Relaxed structures: I41/amd MoB(001) on Fm-3m KCl(100)

2 cells of MoB(001) on 1 of KCl(100), with [110] along [011]; the film is strained by +0.2% and +0.2% in the plane and +0.0% along its normal. The learned potential PET-MAD placed the film on the substrate, for up to three pairs of terminations. DFT then relaxed up to 6 Å on each side of the interface, with the rest of the substrate held and the rest of the film rigid, and the same atoms of each slab alone.

The interface (12 B, 6 Cl, 6 K and 12 Mo atoms), relaxed in r2SCAN+rVV10:
36
Lattice="4.4126 0 0 0 4.4126 0 0 0 43.2" pbc="T T F"
Cl 4.41 0.002 6.946
K 2.205 2.208 6.971
K 0.007 0.005 10.063
Cl 2.209 2.209 10.064
Cl 0 0 13.188
K 2.206 2.206 13.188
K 0 0 16.308
Cl 2.206 2.206 16.308
Cl 0.015 0 19.408
K 2.221 2.207 19.439
K 0.039 0.001 22.476
Cl 2.247 2.208 22.578
B 2.253 0.001 25.192
B 0.047 2.208 25.192
Mo 2.253 2.207 25.429
Mo 0.047 0.001 25.649
Mo 2.254 0.001 27.428
Mo 0.047 2.207 27.428
B 0.048 0.001 28.115
B 2.254 2.208 28.103
B 3.352 1.109 29.146
B 1.155 3.306 29.145
Mo 1.15 1.104 29.856
Mo 3.358 3.311 29.856
Mo 3.356 1.104 31.635
Mo 1.15 3.311 31.635
B 1.15 1.103 32.333
B 3.356 3.309 32.333
B 2.253 2.206 33.405
B 0.047 4.412 33.405
Mo 2.254 0 34.035
Mo 0.048 2.206 34.035
Mo 0.049 0.005 35.934
Mo 2.255 2.211 35.934
B 2.255 0.005 36.262
B 0.049 2.211 36.262

The strained slab of I41/amd MoB(001) alone (12 B and 12 Mo atoms), relaxed in r2SCAN+rVV10:
24
Lattice="4.4126 0 0 0 4.4126 0 0 0 25.6" pbc="T T F"
B 2.25 0 7.216
B 0.044 2.206 7.216
Mo 0.044 0 7.638
Mo 2.25 2.206 7.638
Mo 2.25 0 9.481
Mo 0.043 2.206 9.481
B 0.043 0 10.166
B 2.25 2.206 10.166
B 3.353 1.103 11.2
B 1.147 3.309 11.2
Mo 1.147 1.103 11.907
Mo 3.353 3.309 11.907
Mo 3.353 1.103 13.691
Mo 1.147 3.309 13.691
B 1.147 1.101 14.389
B 3.353 3.308 14.389
B 2.25 2.204 15.461
B 0.043 4.411 15.461
Mo 0.044 2.204 16.091
Mo 2.251 4.411 16.091
Mo 0.045 0.003 17.99
Mo 2.251 2.209 17.99
B 2.252 0.004 18.318
B 0.045 2.21 18.318
